Relaxed structures: Ia-3 Gd2O3(110) on Fm-3m Cs2GeF6(110)

2 cells of Gd2O3(110) on 3 of Cs2GeF6(110), with [001] along [1-1-2]; the film is strained by +1.0% and +1.0% in the plane and −0.6% along its normal. The learned potential PET-MAD placed the film on the substrate, for up to three pairs of terminations. DFT then relaxed up to 6 Å on each side of the interface, with the rest of the substrate held and the rest of the film rigid, and the same atoms of each slab alone.

The interface (36 Cs, 108 F, 80 Gd, 18 Ge and 120 O atoms), relaxed in r2SCAN+rVV10:
362
Lattice="6.248 8.8361 0 -12.4961 8.8361 0 0 0 50.4" pbc="T T F"
F -4.447 4.42 6.825
F -1.803 4.424 6.826
F 1.801 4.42 6.825
F -8.051 13.26 6.826
F -4.447 13.257 6.825
F -1.803 13.26 6.826
Cs 0.003 2.293 8.048
Ge -3.125 4.421 8.03
Ge 3.123 4.421 8.03
Cs -6.245 11.129 8.048
Cs 0.003 11.129 8.048
Ge -3.125 13.257 8.03
F -3.124 2.612 8.078
F -3.127 6.228 8.082
F 3.121 6.228 8.082
Cs -6.246 6.547 8.059
Cs 0.002 6.547 8.059
F -9.372 11.448 8.078
F -3.124 11.448 8.078
F -3.127 15.064 8.082
Cs -6.246 15.383 8.059
F -4.397 4.418 9.346
F -1.853 4.419 9.347
F 1.851 4.418 9.346
F -8.101 13.255 9.347
F -4.397 13.254 9.346
F -1.853 13.255 9.347
F -11.231 8.836 9.885
F -7.515 8.838 9.883
F -4.983 8.836 9.885
F -1.267 8.838 9.883
F 1.265 8.836 9.885
F 4.981 8.838 9.883
Ge 0.001 0.002 11.176
F -0.001 1.806 11.168
Cs -3.123 2.222 11.175
Cs -3.123 6.615 11.177
Cs 3.125 6.615 11.177
F -6.249 7.032 11.163
F -0.001 7.032 11.163
Ge -6.247 8.838 11.176
Ge 0.001 8.838 11.176
F -6.249 10.642 11.168
F -0.001 10.642 11.168
Cs -9.371 11.058 11.175
Cs -3.123 11.058 11.175
Cs -3.123 15.451 11.177
F -6.249 15.868 11.163
F -11.214 8.836 12.453
F -7.53 8.836 12.453
F -4.966 8.836 12.453
F -1.282 8.836 12.453
F 1.282 8.836 12.453
F 4.966 8.836 12.453
F -4.406 4.418 13.013
F -1.842 4.418 13.013
F 1.842 4.418 13.013
F -8.09 13.254 13.013
F -4.406 13.254 13.013
F -1.842 13.254 13.013
Cs 0 2.209 14.295
F -3.124 2.605 14.295
Ge -3.124 4.418 14.295
Ge 3.124 4.418 14.295
F -3.124 6.231 14.295
F 3.124 6.231 14.295
Cs -6.248 6.627 14.295
Cs 0 6.627 14.295
Cs -6.248 11.045 14.295
Cs 0 11.045 14.295
F -9.372 11.441 14.295
F -3.124 11.441 14.295
Ge -3.124 13.254 14.295
F -3.124 15.067 14.295
Cs -6.248 15.463 14.295
F -4.406 4.418 15.576
F -1.842 4.418 15.576
F 1.842 4.418 15.576
F -8.09 13.254 15.576
F -4.406 13.254 15.576
F -1.842 13.254 15.576
F -11.214 8.836 16.137
F -7.53 8.836 16.137
F -4.966 8.836 16.137
F -1.282 8.836 16.137
F 1.282 8.836 16.137
F 4.966 8.836 16.137
Ge 0 0 17.419
F 0 1.813 17.419
Cs -3.124 2.209 17.419
Cs -9.372 6.627 17.419
Cs -3.124 6.627 17.419
Cs 3.124 6.627 17.419
F -6.248 7.023 17.419
F 0 7.023 17.419
Ge -6.248 8.836 17.419
Ge 0 8.836 17.419
F -6.248 10.649 17.419
F 0 10.649 17.419
Cs -9.372 11.045 17.419
Cs -3.124 11.045 17.419
F -6.248 15.859 17.419
F -11.214 8.836 18.7
F -7.53 8.836 18.7
F -4.966 8.836 18.7
F -1.282 8.836 18.7
F 1.282 8.836 18.7
F 4.966 8.836 18.7
F -4.406 4.418 19.261
F -1.842 4.418 19.261
F 1.842 4.418 19.261
F -8.09 13.254 19.261
F -4.406 13.254 19.261
F -1.842 13.254 19.261
F -3.118 6.259 20.447
Cs -6.289 6.599 20.416
Cs -6.236 11.146 20.407
Ge -3.12 4.442 20.524
Ge 3.119 4.425 20.541
F 3.12 6.223 20.544
F -9.382 11.451 20.548
F -3.115 11.452 20.55
Ge -3.119 13.249 20.546
F -3.118 15.055 20.54
Cs -0.038 2.175 20.597
F -3.122 2.65 20.599
Cs 0.081 6.703 20.602
Cs 0.024 11.011 20.638
Cs -6.243 15.486 20.638
F 1.835 4.408 21.82
F -4.4 4.513 21.804
F -1.85 4.525 21.812
F -8.11 13.248 21.829
F -1.825 13.247 21.817
F -4.378 13.269 21.84
F -4.911 9.021 22.107
F -7.525 8.905 22.169
F 5.059 8.723 22.443
F -1.225 9.178 22.717
F -11.179 8.686 22.822
F 1.259 9.225 22.899
Cs -3.172 6.885 23.251
F -6.086 7.171 23.349
Ge -6.188 8.962 23.37
F -6.28 10.742 23.401
F -0.017 1.845 23.65
F -0.042 7.096 23.586
Cs -9.345 11.027 23.619
Cs -9.098 6.641 23.746
Ge 6.107 8.911 23.876
Cs -3.081 11.232 23.977
Cs 3.049 6.317 24.124
Ge -0.043 8.821 24.074
Cs -3.206 2.842 24.152
F -6.446 15.922 24.159
F -0.134 10.57 24.612
F -7.39 8.83 24.724
F -4.893 9.039 24.664
F 4.581 9.159 24.865
F -1.544 8.547 25.091
F 1.239 8.54 25.309
F -11.623 8.919 25.351
O 2.389 4.65 26.422
O -0.816 13.477 26.472
Gd -5.839 15.516 26.609
O -3.547 15.609 26.572
Gd -2.6 6.733 26.716
O 2.095 10.909 26.74
O -0.387 6.774 26.751
Gd -6.084 9.033 26.846
O -7.387 10.837 26.805
Gd 0.195 4.619 26.945
O 4.41 7.022 26.861
O -4.84 7.077 26.896
Gd 3.251 9.021 26.893
O -2.219 4.607 26.962
O -2.453 11.232 27.026
Gd -0.108 11.417 26.985
Gd -2.971 13.435 27.05
O -5.333 13.455 27.092
O 0.721 2.474 27.187
Gd -9.486 11.446 27.171
Gd -6.205 5.857 28.222
Gd 3.139 5.863 28.303
O -5.036 10.126 28.428
O 4.325 10.108 28.444
Gd -3.197 3.219 28.499
O -7.128 8.037 28.495
Gd -6.334 12.031 28.516
O -5.517 16.556 28.489
Gd -9.399 7.647 28.621
O -2.357 7.755 28.563
O 2.255 8.05 28.576
Gd 0.01 7.665 28.698
O -0.414 9.918 28.714
O 0.821 12.595 28.724
O -9.792 9.872 28.792
O -8.571 12.608 28.807
Gd 0.361 1.142 28.872
O 0.916 5.427 28.857
Gd -2.755 10.004 28.855
O -2.227 14.302 28.872
O -2.299 4.602 30.166
O -5.423 13.421 30.188
O -5.273 6.559 30.268
O 4.107 6.567 30.279
Gd -5.884 8.856 30.285
Gd 3.502 8.879 30.318
O -2.164 11.548 30.431
O 0.965 2.694 30.462
Gd -2.985 6.789 30.546
Gd 0.158 11.237 30.501
Gd -6.101 15.615 30.518
O -6.916 10.891 30.593
O 2.454 10.911 30.581
Gd -9.218 11.203 30.558
O -3.805 15.857 30.75
Gd -0.07 4.716 30.767
O -0.685 7 30.781
O -3.686 9.008 30.835
Gd -3.201 13.566 30.782
O 5.7 8.989 30.851
Gd -3.184 3.629 32.168
O -6.777 8.15 32.242
O 2.595 8.15 32.242
O -9.904 9.814 32.231
O -0.532 9.814 32.231
Gd -6.308 12.465 32.168
O -8.675 12.528 32.334
O 0.696 12.528 32.334
Gd 0.353 1.556 32.398
Gd -5.905 5.958 32.4
Gd 3.467 5.958 32.4
Gd -2.771 10.392 32.398
O 1.21 5.537 32.465
O -1.914 14.373 32.465
O -0.937 3.475 32.566
O -3.55 5.868 32.556
Gd -9.01 7.744 32.632
Gd 0.362 7.744 32.632
O -4.061 12.311 32.566
O -6.673 14.704 32.556
O -3.81 9.1 33.964
O 5.562 9.1 33.964
Gd -9.018 11.049 34.049
Gd 0.355 11.049 34.049
O -6.655 11.243 34.052
O 2.717 11.243 34.052
O -0.921 6.652 34.19
O -4.045 15.488 34.19
Gd 0.149 4.581 34.282
Gd -6.099 9 34.281
Gd 3.273 9 34.281
Gd -2.975 13.417 34.282
O 1.221 2.51 34.374
O -1.903 11.346 34.374
O -5.542 6.757 34.51
O 3.83 6.757 34.51
Gd -3.179 6.952 34.514
Gd -6.303 15.789 34.514
O -8.385 8.9 34.598
O 0.987 8.9 34.598
Gd -0.063 1.416 35.931
Gd -3.187 10.252 35.931
O 1.236 5.689 35.997
O -8.646 12.133 36.007
O 0.726 12.133 36.007
O -1.888 14.525 35.997
O -0.914 3.627 36.099
O -4.038 12.464 36.099
Gd -3.167 3.204 36.164
O -3.52 5.471 36.229
Gd -9.424 7.608 36.165
Gd -0.052 7.608 36.165
Gd -6.291 12.04 36.164
O -6.644 14.307 36.229
O -2.291 8.185 36.332
O -5.42 9.849 36.321
O 3.952 9.849 36.321
O -5.415 17.021 36.332
Gd -5.886 5.537 36.396
Gd 3.486 5.537 36.396
O -8.554 9.019 37.729
O 0.818 9.019 37.729
O 0.971 2.15 37.818
Gd 0.367 4.441 37.814
O -2.153 10.986 37.818
Gd -2.756 13.277 37.814
Gd -2.972 6.79 38.047
O -5.282 7.11 37.954
O 4.09 7.11 37.954
Gd -9.224 11.21 38.046
Gd 0.148 11.21 38.046
Gd -6.096 15.626 38.047
O -0.663 6.471 38.141
O -3.787 15.307 38.141
Gd -6.318 9.141 38.278
Gd 3.054 9.141 38.278
O -6.921 11.432 38.275
O 2.451 11.432 38.275
O 2.606 4.563 38.364
O -0.518 13.399 38.364
Gd -9.418 8.063 39.647
Gd -0.046 8.063 39.647
O -0.575 3.728 39.713
O -3.658 5.378 39.697
O -3.699 12.564 39.713
O -6.782 14.214 39.697
O -2.444 8.133 39.809
O -5.567 16.969 39.809
Gd 0.34 1.536 39.859
Gd -5.906 5.997 39.869
Gd 3.466 5.997 39.869
O -5.016 9.963 39.939
O 4.356 9.963 39.939
Gd -2.784 10.372 39.859
O -7.171 7.903 40.032
O 2.201 7.903 40.032
Gd -2.75 3.309 40.07
O -9.776 10.299 40.063
O -0.404 10.299 40.063
Gd -5.874 12.145 40.07
O 2.379 4.703 41.422
O -0.455 6.762 41.416
O -0.745 13.539 41.422
O -3.579 15.598 41.416
Gd -2.818 6.612 41.498
Gd -5.942 15.448 41.498
O -7.16 11.035 41.652
O 2.212 11.035 41.652
Gd 0.115 4.568 41.775
O -5.034 6.908 41.798
O 4.338 6.908 41.798
Gd -6.06 8.949 41.831
Gd 3.312 8.949 41.831
Gd -3.009 13.404 41.775
O 0.7 2.344 41.944
O -2.424 11.18 41.944
O -2.186 4.467 42.096
Gd -9.417 11.357 42.064
Gd -0.045 11.357 42.064
O -5.31 13.303 42.096
Gd -6.461 5.791 43.252
Gd 2.911 5.791 43.252
O -2.406 7.755 43.322
O -7.283 7.908 43.26
O 2.089 7.908 43.26
O -5.53 16.591 43.322
O -1.826 1.404 43.43
Gd -3.226 3.14 43.398
Gd -9.41 7.588 43.397
Gd -0.038 7.588 43.397
O -4.95 10.24 43.43
Gd -6.35 11.976 43.398
O -9.907 9.822 43.535
O -0.535 9.822 43.535
Gd 0.378 0.973 43.579
O -5.228 3.953 43.615
Gd -2.746 9.809 43.579
O -8.352 12.789 43.615
O 0.743 5.479 43.678
O -2.381 14.315 43.678

The strained slab of Ia-3 Gd2O3(110) alone (80 Gd and 120 O atoms), relaxed in r2SCAN+rVV10:
200
Lattice="6.248 8.8361 0 -12.4961 8.8361 0 0 0 30.24" pbc="T T F"
O 2.411 4.664 6.471
O -0.451 6.851 6.54
O -0.713 13.5 6.471
O -3.575 15.687 6.54
Gd -2.657 6.61 6.662
O -7.331 10.807 6.726
O 2.041 10.808 6.726
Gd -5.781 15.447 6.662
Gd 0.235 4.639 6.849
O -4.868 7.11 6.8
O 4.504 7.11 6.8
Gd -2.889 13.475 6.849
Gd -6.056 9.04 6.876
Gd 3.317 9.04 6.876
Gd -9.448 11.459 7.021
Gd -0.076 11.459 7.021
O 0.729 2.449 7.059
O -2.144 4.607 7.13
O -2.395 11.285 7.059
O -5.268 13.443 7.13
Gd -6.204 5.869 8.203
Gd 3.168 5.869 8.203
O -5.015 10.109 8.411
O 4.357 10.108 8.411
Gd -3.189 3.19 8.501
O -2.369 7.727 8.476
O -7.102 8.062 8.48
O 2.27 8.062 8.48
Gd -6.313 12.026 8.501
O -5.493 16.563 8.476
Gd -9.383 7.662 8.58
Gd -0.011 7.662 8.581
O -9.772 9.902 8.708
O -0.4 9.902 8.708
O -8.533 12.604 8.723
O 0.839 12.605 8.723
Gd 0.4 1.17 8.82
O 0.898 5.473 8.765
Gd -2.724 10.006 8.82
O -2.226 14.309 8.765
O -2.295 4.59 10.158
O -5.251 6.572 10.231
O 4.121 6.572 10.231
O -5.418 13.426 10.158
Gd -5.853 8.861 10.276
Gd 3.519 8.861 10.276
O 0.984 2.714 10.402
O -2.14 11.55 10.402
Gd -2.96 6.788 10.497
Gd -9.201 11.22 10.489
Gd 0.17 11.22 10.489
Gd -6.084 15.624 10.497
O -6.9 10.893 10.552
O 2.472 10.893 10.552
Gd -0.058 4.732 10.708
O -0.66 7.019 10.704
Gd -3.182 13.568 10.708
O -3.784 15.856 10.704
O -3.656 9.002 10.799
O 5.715 9.002 10.799
Gd -3.171 3.634 12.124
Gd -6.295 12.47 12.124
O -6.765 8.155 12.198
O 2.607 8.155 12.198
O -9.891 9.82 12.187
O -0.519 9.819 12.187
O -8.663 12.534 12.29
O 0.709 12.534 12.29
Gd 0.366 1.561 12.354
O 1.223 5.542 12.421
Gd -5.892 5.963 12.356
Gd 3.48 5.963 12.356
Gd -2.758 10.398 12.354
O -1.901 14.378 12.421
O -0.924 3.481 12.522
O -3.537 5.873 12.512
O -4.048 12.317 12.522
O -6.661 14.709 12.512
Gd -8.997 7.749 12.588
Gd 0.375 7.749 12.588
O -3.797 9.105 13.92
O 5.575 9.105 13.92
Gd -9.005 11.054 14.005
Gd 0.367 11.054 14.005
O -6.643 11.248 14.008
O 2.729 11.248 14.008
O -0.909 6.658 14.146
O -4.033 15.494 14.146
Gd 0.162 4.586 14.238
Gd -6.086 9.005 14.237
Gd 3.286 9.005 14.237
Gd -2.962 13.422 14.238
O 1.234 2.515 14.33
O -1.89 11.351 14.33
O -5.529 6.763 14.466
O 3.843 6.763 14.466
Gd -3.167 6.958 14.47
Gd -6.291 15.794 14.47
O -8.372 8.905 14.554
O 1 8.905 14.554
Gd -0.05 1.422 15.887
Gd -3.174 10.258 15.887
O 1.249 5.695 15.953
O -8.633 12.138 15.963
O 0.739 12.138 15.963
O -1.875 14.531 15.953
Gd -3.155 3.21 16.12
O -0.901 3.633 16.055
Gd -9.411 7.613 16.121
Gd -0.039 7.613 16.121
Gd -6.279 12.046 16.12
O -4.025 12.469 16.055
O -3.508 5.477 16.185
O -6.631 14.313 16.185
O -2.278 8.19 16.288
O -5.407 9.855 16.277
O 3.965 9.855 16.277
O -5.402 17.026 16.288
Gd -5.873 5.543 16.352
Gd 3.499 5.543 16.352
O -8.541 9.024 17.685
O 0.831 9.024 17.685
O 0.984 2.156 17.774
Gd 0.38 4.446 17.77
O -2.14 10.992 17.774
Gd -2.744 13.282 17.77
O -5.269 7.115 17.91
O 4.103 7.115 17.91
Gd -2.959 6.796 18.003
Gd -9.211 11.216 18.002
Gd 0.161 11.216 18.002
Gd -6.083 15.632 18.003
O -0.65 6.476 18.097
O -3.774 15.312 18.097
Gd -6.306 9.146 18.234
Gd 3.066 9.146 18.234
O -6.909 11.437 18.231
O 2.463 11.437 18.231
O 2.619 4.568 18.32
O -0.505 13.404 18.32
Gd -9.406 8.069 19.603
Gd -0.033 8.069 19.603
O -0.562 3.733 19.669
O -3.645 5.383 19.653
O -3.686 12.569 19.669
O -6.769 14.219 19.653
Gd 0.353 1.541 19.815
Gd -5.893 6.002 19.825
Gd 3.479 6.002 19.825
O -2.431 8.139 19.765
Gd -2.771 10.377 19.815
O -5.555 16.974 19.765
O -5.004 9.969 19.895
O 4.368 9.969 19.895
Gd -2.737 3.315 20.026
O -7.159 7.908 19.988
O 2.213 7.908 19.988
O -9.763 10.305 20.019
O -0.391 10.305 20.019
Gd -5.862 12.151 20.026
O 2.392 4.708 21.378
O -0.442 6.767 21.372
O -0.732 13.544 21.378
O -3.566 15.603 21.372
Gd -2.805 6.618 21.454
Gd -5.929 15.454 21.454
O -7.147 11.041 21.608
O 2.225 11.041 21.608
Gd 0.128 4.574 21.731
Gd -2.996 13.41 21.731
O -5.021 6.913 21.754
O 4.351 6.913 21.754
Gd -6.047 8.955 21.787
Gd 3.325 8.955 21.787
O 0.713 2.349 21.9
O -2.411 11.185 21.9
Gd -9.405 11.363 22.02
Gd -0.033 11.363 22.02
O -2.173 4.472 22.052
O -5.297 13.308 22.052
Gd -6.449 5.796 23.208
Gd 2.924 5.796 23.208
O -7.27 7.914 23.215
O 2.102 7.914 23.215
O -2.393 7.761 23.278
O -5.517 16.596 23.278
O -1.813 1.41 23.386
Gd -3.213 3.145 23.354
Gd -9.397 7.593 23.353
Gd -0.025 7.593 23.353
O -4.937 10.246 23.386
Gd -6.337 11.981 23.354
Gd 0.391 0.979 23.535
O -9.894 9.827 23.491
Gd -2.733 9.815 23.535
O -0.522 9.827 23.491
O -5.215 3.958 23.571
O 0.756 5.485 23.634
O -8.339 12.794 23.571
O -2.368 14.321 23.634

The interface (36 Cs, 108 F, 80 Gd, 18 Ge and 120 O atoms), relaxed in r2SCAN+rVV10:
362
Lattice="6.248 8.8361 0 -12.4961 8.8361 0 0 0 50.4" pbc="T T F"
F -4.447 4.42 6.65
F 1.801 4.42 6.65
F -4.447 13.257 6.65
F -1.803 4.424 6.651
F -8.051 13.26 6.651
F -1.803 13.26 6.651
Cs 0.003 2.293 7.873
F -3.124 2.612 7.903
Ge -3.125 4.421 7.855
Ge 3.123 4.421 7.855
F -3.127 6.228 7.907
F 3.121 6.228 7.907
Cs -6.246 6.547 7.884
Cs 0.002 6.547 7.884
Cs -6.245 11.129 7.873
Cs 0.003 11.129 7.873
F -9.372 11.448 7.903
F -3.124 11.448 7.903
Ge -3.125 13.257 7.855
F -3.127 15.064 7.907
Cs -6.246 15.383 7.884
F -4.397 4.418 9.171
F -1.853 4.419 9.172
F 1.851 4.418 9.171
F -8.101 13.255 9.172
F -4.397 13.254 9.171
F -1.853 13.255 9.172
F -11.231 8.836 9.71
F -7.515 8.838 9.708
F -4.983 8.836 9.71
F -1.267 8.838 9.708
F 1.265 8.836 9.71
F 4.981 8.838 9.708
Ge 0.001 0.002 11.001
F -0.001 1.806 10.993
Cs -3.123 2.222 11
Cs -3.123 6.615 11.002
Cs 3.125 6.615 11.002
F -6.249 7.032 10.988
F -0.001 7.032 10.988
Ge -6.247 8.838 11.001
Ge 0.001 8.838 11.001
F -6.249 10.642 10.993
F -0.001 10.642 10.993
Cs -9.371 11.058 11
Cs -3.123 11.058 11
Cs -3.123 15.451 11.002
F -6.249 15.868 10.988
F -11.214 8.836 12.277
F -7.53 8.836 12.277
F -4.966 8.836 12.277
F -1.282 8.836 12.277
F 1.282 8.836 12.277
F 4.966 8.836 12.277
F -4.406 4.418 12.838
F -1.842 4.418 12.838
F 1.842 4.418 12.838
F -8.09 13.254 12.838
F -4.406 13.254 12.838
F -1.842 13.254 12.838
Cs 0 2.209 14.12
F -3.124 2.605 14.12
Ge -3.124 4.418 14.12
Ge 3.124 4.418 14.12
F -3.124 6.231 14.12
F 3.124 6.231 14.12
Cs -6.248 6.627 14.12
Cs 0 6.627 14.12
Cs -6.248 11.045 14.12
Cs 0 11.045 14.12
F -9.372 11.441 14.12
F -3.124 11.441 14.12
Ge -3.124 13.254 14.12
F -3.124 15.067 14.12
Cs -6.248 15.463 14.12
F -4.406 4.418 15.402
F -1.842 4.418 15.402
F 1.842 4.418 15.402
F -8.09 13.254 15.402
F -4.406 13.254 15.402
F -1.842 13.254 15.402
F -11.214 8.836 15.962
F -7.53 8.836 15.962
F -4.966 8.836 15.962
F -1.282 8.836 15.962
F 1.282 8.836 15.962
F 4.966 8.836 15.962
Ge 0 0 17.244
F 0 1.813 17.244
Cs -3.124 2.209 17.244
Cs -9.372 6.627 17.244
Cs -3.124 6.627 17.244
Cs 3.124 6.627 17.244
F -6.248 7.023 17.244
F 0 7.023 17.244
Ge -6.248 8.836 17.244
Ge 0 8.836 17.244
F -6.248 10.649 17.244
F 0 10.649 17.244
Cs -9.372 11.045 17.244
Cs -3.124 11.045 17.244
F -6.248 15.859 17.244
F -11.214 8.836 18.526
F -7.53 8.836 18.526
F -4.966 8.836 18.526
F -1.282 8.836 18.526
F 1.282 8.836 18.526
F 4.966 8.836 18.526
F -4.406 4.418 19.086
F -1.842 4.418 19.086
F 1.842 4.418 19.086
F -8.09 13.254 19.086
F -4.406 13.254 19.086
F -1.842 13.254 19.086
Cs 0.012 2.295 20.272
F 3.133 6.244 20.337
Cs -6.247 6.572 20.333
Cs -6.295 11.013 20.347
Cs 0.028 11.065 20.344
F -3.137 11.439 20.347
Cs -6.221 15.462 20.279
F -3.125 2.63 20.389
Ge -3.123 4.432 20.382
Ge 3.128 4.438 20.369
F -3.121 6.229 20.357
Cs -0.029 6.63 20.39
F -9.36 11.478 20.408
Ge -3.129 13.243 20.361
F -3.129 15.044 20.386
F -4.423 13.235 21.638
F -8.077 13.305 21.649
F -4.394 4.433 21.666
F -1.849 4.444 21.666
F 1.877 4.48 21.667
F -1.878 13.223 21.661
F 5.061 8.908 21.918
F -5.101 8.729 22.008
F -11.099 8.98 22.041
F -1.253 8.839 22.187
F -7.646 8.708 22.255
F 1.319 8.795 22.297
Ge 0.056 0.14 23.234
F 0.016 1.935 23.237
F -6.112 15.999 23.244
Cs 3.309 6.785 23.397
F -6.302 6.895 23.43
Ge -6.253 8.694 23.401
F -6.3 10.502 23.409
F 0.052 10.7 23.388
Cs -3.322 10.994 23.406
Ge -0.025 8.925 23.49
Cs -3.271 15.424 23.535
Cs -3.131 2.223 23.714
F -0.056 7.143 23.683
Cs -9.15 11.203 23.757
Cs -3.012 6.512 23.99
F 5.017 8.886 24.438
F -4.877 8.707 24.501
F -11.159 9.066 24.561
F -1.41 9.13 24.674
F -7.519 8.678 24.767
F 1.214 8.922 24.843
O -7.624 11.922 26.591
O 1.886 11.865 26.629
Gd 1.379 7.449 26.724
O -4.094 10.466 26.7
O -1.048 1.579 26.785
O 3.649 7.442 26.77
Gd -7.842 7.479 26.755
Gd -5.241 5.15 26.935
O 1.783 5.324 26.938
O -3.038 5.544 26.915
Gd -11.526 9.539 26.889
Gd -2.083 9.6 26.948
O -1.336 14.168 26.925
O -5.6 7.362 27.018
O -10.057 7.794 27.021
Gd -8.354 14.063 26.984
O -6.187 14.377 27.049
O -0.777 7.785 27.11
Gd -5.394 12.247 27.105
Gd -2.197 3.412 27.182
O -10.512 10.908 28.246
Gd 4.143 8.951 28.311
O -1.09 10.935 28.3
O 1.771 8.763 28.438
Gd -5.188 8.993 28.385
O -7.567 8.805 28.463
O -0.86 4.55 28.625
Gd -1.937 6.571 28.583
Gd -8.223 11 28.592
Gd 1.201 10.987 28.614
O -3.978 13.334 28.576
Gd -4.965 15.398 28.566
O -6.095 17.454 28.705
O -2.959 8.691 28.753
Gd 1.362 4.229 28.869
O -5.607 4.379 28.936
O -5.949 11.18 28.94
Gd -1.758 13.069 28.865
O -2.79 2.304 28.995
O -8.752 13.223 28.957
Gd -11.089 9.749 30.318
O -3.012 5.489 30.393
O -5.576 7.925 30.376
O 3.789 7.905 30.354
Gd -1.689 9.764 30.351
O -6.111 14.336 30.384
O -10.212 7.575 30.498
O -0.852 7.567 30.497
Gd -1.718 3.603 30.577
O -7.631 5.735 30.575
O 1.743 5.725 30.588
Gd -7.97 7.998 30.556
Gd 1.402 7.978 30.551
Gd -4.848 12.442 30.552
O 0.518 2.996 30.706
O -8.893 10.197 30.683
O 0.508 10.185 30.692
O -2.607 11.843 30.707
Gd -5.249 5.674 30.775
Gd -8.359 14.507 30.784
O -2.586 2.179 32.1
O -5.71 11.015 32.1
Gd -2.137 6.755 32.184
O -12.113 9.047 32.188
O -2.741 9.047 32.188
Gd -5.26 15.591 32.184
O -8.98 12.923 32.325
O 0.392 12.923 32.325
Gd 1.206 4.406 32.417
Gd -5.041 8.824 32.416
Gd 4.331 8.824 32.416
Gd -1.918 13.242 32.417
O -1.103 4.726 32.51
O -4.228 13.562 32.51
O -7.341 8.602 32.646
O 2.031 8.602 32.646
Gd -7.944 10.894 32.649
Gd 1.428 10.894 32.649
O -4.373 6.635 32.733
O -7.497 15.471 32.733
Gd -1.707 3.151 34.066
O -7.483 5.8 34.132
O 1.889 5.8 34.132
O -1.238 7.467 34.142
Gd -4.831 11.987 34.066
O -4.362 16.303 34.142
O 0.662 3.086 34.234
O -2.462 11.922 34.234
Gd -5.245 5.225 34.3
Gd -11.482 9.656 34.299
Gd -2.11 9.656 34.299
Gd -8.369 14.061 34.3
O -9.227 10.079 34.364
O 0.145 10.079 34.364
O -3.955 3.306 34.467
Gd -8.377 7.87 34.532
Gd 0.995 7.87 34.532
O -4.466 9.747 34.456
O 4.906 9.747 34.456
O -7.079 12.142 34.467
Gd 1.001 4.565 35.949
O -4.205 6.516 35.864
Gd -2.123 13.401 35.949
O -7.329 15.352 35.864
O -1.36 4.371 35.953
O -4.484 13.207 35.953
O -7.095 8.964 36.089
O 2.277 8.964 36.089
Gd -1.916 6.615 36.182
Gd -8.167 11.036 36.182
Gd 1.205 11.036 36.182
Gd -5.04 15.451 36.182
O -9.237 13.106 36.276
O 0.135 13.106 36.276
Gd -4.835 8.664 36.413
Gd 4.537 8.664 36.413
O -11.846 8.859 36.41
O -2.474 8.859 36.41
O -9.002 6.716 36.499
O 0.37 6.716 36.499
Gd -4.829 5.364 37.833
Gd -7.953 14.2 37.833
O 0.632 3.483 37.908
O -9.253 9.926 37.896
O 0.119 9.926 37.896
O -2.492 12.319 37.908
O -3.98 3.153 37.999
O -7.104 11.989 37.999
O -1.371 1.307 38.13
Gd -1.726 3.575 38.065
Gd -7.962 8.008 38.063
Gd 1.41 8.008 38.063
O -4.495 10.143 38.13
Gd -4.85 12.411 38.065
O -2.596 5.766 38.221
O -5.722 7.431 38.231
O 3.65 7.431 38.231
O -5.72 14.602 38.221
Gd -11.503 10.079 38.297
Gd -2.131 10.079 38.297
O -5.887 4.619 39.65
O -8.852 6.617 39.572
O 0.521 6.617 39.572
O -9.011 13.455 39.65
Gd -8.396 11.172 39.664
Gd 0.976 11.172 39.664
O -2.728 8.491 39.827
O -5.852 17.326 39.827
Gd 1.21 4.404 39.873
Gd -5.034 8.825 39.887
Gd 4.338 8.825 39.887
Gd -1.914 13.24 39.873
O -7.342 9.164 39.964
O 2.03 9.164 39.964
O -1.067 4.204 40.148
Gd -1.667 6.479 40.093
O -4.191 13.04 40.148
Gd -4.791 15.315 40.093
O -10.64 11.039 40.221
O -1.268 11.039 40.221
O -4.304 3.101 41.547
Gd -7.922 7.62 41.536
Gd 1.45 7.62 41.536
O -7.428 11.937 41.547
O -1.231 1.392 41.611
O -5.605 7.501 41.633
O 3.767 7.501 41.633
O -4.355 10.229 41.611
Gd -5.221 5.271 41.756
Gd -8.345 14.107 41.756
O 1.799 5.352 41.852
O -2.947 5.66 41.852
O -10.203 7.717 41.935
O -0.831 7.717 41.935
Gd -11.52 9.624 41.855
Gd -2.147 9.624 41.855
O -1.325 14.188 41.852
O -6.071 14.497 41.852
Gd -2.041 3.483 42.131
Gd -5.165 12.32 42.131
O -7.566 8.917 43.237
O 1.806 8.917 43.237
O -10.463 11.003 43.216
O -1.091 11.003 43.216
Gd -5.282 9.091 43.283
Gd 4.09 9.091 43.283
Gd -1.896 6.638 43.426
Gd -8.089 11.085 43.435
Gd 1.283 11.085 43.435
Gd -5.02 15.474 43.426
O -0.69 4.735 43.519
O -3.814 13.571 43.519
Gd 1.509 4.176 43.605
O -3.183 8.377 43.571
Gd -1.615 13.012 43.605
O -6.307 17.213 43.571
O -5.693 4.423 43.743
O -8.817 13.259 43.743
O -2.806 2.276 43.813
O -5.93 11.112 43.813
